Relaxed structures: P4/nmm BaHfN2(001) on F-43m InSb(100)

5 cells of BaHfN2(001) on 4 of InSb(100), with [2-10] along [01-1]; the film is strained by +0.1% and +0.1% in the plane and +0.0% along its normal. The learned potential PET-MAD placed the film on the substrate, for up to three pairs of terminations. DFT then relaxed up to 6 Å on each side of the interface, with the rest of the substrate held and the rest of the film rigid, and the same atoms of each slab alone.

The strained slab of P4/nmm BaHfN2(001) alone (30 Ba, 30 Hf and 60 N atoms), relaxed in r2SCAN+rVV10:
120
Lattice="0 9.2313 0 -9.2313 0 0 0 0 35.84" pbc="T T F"
Ba -9.218 -0.001 6.619
Ba -5.52 1.845 6.619
Ba -1.836 3.695 6.618
Ba -7.378 5.531 6.62
Ba -3.688 7.39 6.618
N -2.767 0.907 6.904
N -8.305 2.758 6.904
N -4.609 4.599 6.904
N -0.912 6.447 6.904
N -6.45 8.297 6.904
Hf -2.761 0.914 8.867
Hf -8.3 2.761 8.867
Hf -4.607 4.607 8.866
Hf -0.914 6.454 8.866
Hf -6.453 8.3 8.867
N -7.377 0.916 9.582
N -0.914 1.839 9.582
N -3.684 2.762 9.582
N -6.453 3.685 9.581
N -9.223 4.608 9.583
N -2.76 5.531 9.582
N -5.53 6.454 9.582
N -8.299 7.378 9.582
N -1.837 8.3 9.582
N -4.607 9.224 9.583
Hf -5.53 1.839 10.292
Hf -1.838 3.685 10.292
Hf -7.376 5.531 10.292
Hf -3.684 7.377 10.292
Hf -9.223 9.223 10.292
N -5.53 1.838 12.265
N -1.837 3.684 12.265
N -7.376 5.531 12.265
N -3.684 7.377 12.265
N -9.223 9.223 12.265
Ba -2.761 0.915 12.483
Ba -8.299 2.761 12.483
Ba -4.607 4.608 12.483
Ba -0.914 6.454 12.483
Ba -6.453 8.3 12.483
Ba -5.53 1.838 15.015
Ba -1.837 3.684 15.015
Ba -7.376 5.531 15.015
Ba -3.684 7.377 15.015
Ba -9.223 9.223 15.015
N -2.761 0.915 15.233
N -8.299 2.761 15.233
N -4.607 4.608 15.233
N -0.914 6.454 15.233
N -6.453 8.3 15.233
Hf -2.761 0.915 17.214
Hf -8.299 2.761 17.214
Hf -4.607 4.608 17.214
Hf -0.914 6.454 17.214
Hf -6.453 8.3 17.214
N -7.376 0.915 17.928
N -0.914 1.838 17.928
N -3.684 2.761 17.928
N -6.453 3.684 17.928
N -9.223 4.608 17.928
N -2.761 5.531 17.928
N -5.53 6.454 17.928
N -8.299 7.377 17.928
N -1.837 8.3 17.928
N -4.607 9.223 17.928
Hf -5.53 1.838 18.643
Hf -1.837 3.684 18.643
Hf -7.376 5.531 18.643
Hf -3.684 7.377 18.643
Hf -9.223 9.223 18.643
N -5.53 1.838 20.624
N -1.837 3.684 20.624
N -7.376 5.531 20.624
N -3.684 7.377 20.624
N -9.223 9.223 20.624
Ba -2.761 0.915 20.842
Ba -8.299 2.761 20.842
Ba -4.607 4.608 20.842
Ba -0.914 6.454 20.842
Ba -6.453 8.3 20.842
Ba -5.53 1.838 23.374
Ba -1.837 3.684 23.374
Ba -7.376 5.531 23.374
Ba -3.684 7.377 23.374
Ba -9.223 9.223 23.374
N -2.761 0.915 23.592
N -8.299 2.761 23.592
N -4.607 4.608 23.592
N -0.914 6.454 23.592
N -6.453 8.3 23.592
Hf -2.761 0.914 25.569
Hf -8.3 2.76 25.569
Hf -4.607 4.606 25.569
Hf -0.914 6.452 25.569
Hf -6.453 8.299 25.569
N -7.376 0.912 26.276
N -0.914 1.834 26.275
N -3.684 2.758 26.276
N -6.453 3.68 26.275
N -9.223 4.604 26.276
N -2.761 5.527 26.275
N -5.53 6.45 26.276
N -8.3 7.373 26.275
N -1.837 8.297 26.276
N -4.607 9.219 26.275
Hf -5.53 1.835 26.995
Hf -1.838 3.681 26.995
Hf -7.377 5.527 26.995
Hf -3.684 7.374 26.995
Hf -9.223 9.22 26.995
N -5.53 1.831 28.956
N -1.837 3.677 28.956
N -7.376 5.523 28.956
N -3.683 7.37 28.956
N -9.222 9.216 28.956
Ba -2.756 0.911 29.294
Ba -8.294 2.758 29.294
Ba -4.602 4.604 29.294
Ba -0.909 6.45 29.294
Ba -6.448 8.297 29.294

The interface (30 Ba, 30 Hf, 28 In, 60 N and 28 Sb atoms), relaxed in r2SCAN+rVV10:
176
Lattice="0 9.2313 0 -9.2313 0 0 0 0 60.48" pbc="T T F"
Sb -4.215 2.307 7.249
Sb -0.364 2.307 7.247
Sb -8.83 6.923 7.249
Sb -4.979 6.922 7.247
In -6.904 2.287 7.272
In -2.288 6.902 7.272
In -9.229 4.613 8.942
In -4.61 4.614 8.944
In -9.226 9.23 8.944
In -4.613 9.229 8.942
Sb -6.919 0.013 10.601
Sb -6.92 4.602 10.598
Sb -2.303 4.629 10.601
Sb -2.304 9.218 10.598
In -6.923 2.308 12.214
In -2.308 2.308 12.214
In -6.923 6.923 12.214
In -2.308 6.923 12.214
Sb -4.616 2.308 13.846
Sb 0 2.308 13.846
Sb -4.616 6.923 13.846
Sb 0 6.923 13.846
In -4.616 0 15.478
In 0 0 15.478
In -4.616 4.616 15.478
In 0 4.616 15.478
Sb -6.923 0 17.11
Sb -2.308 0 17.11
Sb -6.923 4.616 17.11
Sb -2.308 4.616 17.11
In -6.923 2.308 18.742
In -2.308 2.308 18.742
In -6.923 6.923 18.742
In -2.308 6.923 18.742
Sb -4.616 2.308 20.374
Sb 0 2.308 20.374
Sb -4.616 6.923 20.374
Sb 0 6.923 20.374
In -4.616 0 22.006
In 0 0 22.006
In -4.616 4.616 22.006
In 0 4.616 22.006
Sb -6.952 4.595 23.614
Sb -2.296 4.558 23.61
Sb -6.919 9.1 23.708
Sb -2.324 9.13 23.686
In -7.006 2.293 25.23
In -2.222 2.282 25.273
In -7.145 6.753 25.436
In -2.288 6.769 25.354
In -4.632 0.012 26.742
Sb -9.215 1.607 26.915
Sb -4.64 2.748 26.902
Sb -4.681 6.503 26.999
Sb -0.154 6.751 27.23
In -0.228 3.962 28.401
Ba -1.349 0.504 30.158
Ba -6.621 2.354 30.192
Ba -3.382 4.56 30.194
Ba -4.959 8.058 30.399
N -0.353 3.634 30.472
Ba -8.517 6.463 30.543
N -4.088 1.568 30.703
N -5.866 5.329 30.729
N -2.283 7.231 30.724
N -7.719 9.08 30.727
Hf -0.369 3.509 32.53
Hf -4.04 1.636 32.652
Hf -5.902 5.312 32.675
Hf -2.225 7.181 32.67
Hf -7.748 9.077 32.674
N -8.692 1.689 33.33
N -2.178 2.583 33.3
N -7.786 4.407 33.313
N -1.268 5.312 33.317
N -6.837 7.179 33.343
N -5.906 0.732 33.396
N -4.974 3.481 33.395
N -4.057 6.25 33.392
N -0.364 8.109 33.365
N -3.139 9.031 33.403
Hf -1.287 0.732 34.052
Hf -6.834 2.574 34.058
Hf -3.124 4.405 34.054
Hf -8.677 6.259 34.061
Hf -4.989 8.104 34.07
N -1.29 0.721 36.033
N -6.829 2.567 36.033
N -3.137 4.413 36.033
N -8.675 6.26 36.033
N -4.983 8.106 36.033
Ba -4.06 1.644 36.251
Ba -0.367 3.49 36.251
Ba -5.906 5.337 36.251
Ba -2.213 7.183 36.251
Ba -7.752 9.029 36.251
Ba -1.29 0.721 38.784
Ba -6.829 2.567 38.784
Ba -3.137 4.413 38.784
Ba -8.675 6.26 38.784
Ba -4.983 8.106 38.784
N -4.06 1.644 39.001
N -0.367 3.49 39.001
N -5.906 5.337 39.001
N -2.213 7.183 39.001
N -7.752 9.029 39.001
Hf -4.06 1.644 40.982
Hf -0.367 3.49 40.982
Hf -5.906 5.337 40.982
Hf -2.213 7.183 40.982
Hf -7.752 9.029 40.982
N -5.906 0.721 41.697
N -8.675 1.644 41.697
N -2.213 2.567 41.697
N -4.983 3.49 41.697
N -7.752 4.413 41.697
N -1.29 5.337 41.697
N -4.06 6.26 41.697
N -6.829 7.183 41.697
N -0.367 8.106 41.697
N -3.137 9.029 41.697
Hf -1.29 0.721 42.411
Hf -6.829 2.567 42.411
Hf -3.137 4.413 42.411
Hf -8.675 6.26 42.411
Hf -4.983 8.106 42.411
N -1.29 0.721 44.392
N -6.829 2.567 44.392
N -3.137 4.413 44.392
N -8.675 6.26 44.392
N -4.983 8.106 44.392
Ba -4.06 1.644 44.61
Ba -0.367 3.49 44.61
Ba -5.906 5.337 44.61
Ba -2.213 7.183 44.61
Ba -7.752 9.029 44.61
Ba -1.29 0.721 47.142
Ba -6.829 2.567 47.142
Ba -3.137 4.413 47.142
Ba -8.675 6.26 47.142
Ba -4.983 8.106 47.142
N -4.06 1.644 47.36
N -0.367 3.49 47.36
N -5.906 5.337 47.36
N -2.213 7.183 47.36
N -7.752 9.029 47.36
Hf -4.06 1.643 49.337
Hf -0.367 3.489 49.337
Hf -5.906 5.335 49.337
Hf -2.214 7.181 49.337
Hf -7.752 9.028 49.337
N -5.906 0.717 50.043
N -8.675 1.641 50.044
N -2.214 2.563 50.043
N -4.983 3.487 50.044
N -7.752 4.409 50.043
N -1.29 5.333 50.044
N -4.06 6.256 50.043
N -6.829 7.179 50.044
N -0.367 8.102 50.043
N -3.137 9.026 50.044
Hf -1.291 0.718 50.763
Hf -6.829 2.564 50.763
Hf -3.137 4.41 50.763
Hf -8.676 6.256 50.763
Hf -4.983 8.103 50.763
N -1.29 0.714 52.724
N -6.829 2.56 52.724
N -3.136 4.406 52.724
N -8.675 6.252 52.724
N -4.983 8.098 52.724
Ba -4.055 1.641 53.062
Ba -0.362 3.487 53.062
Ba -5.901 5.333 53.062
Ba -2.208 7.179 53.062
Ba -7.747 9.026 53.062
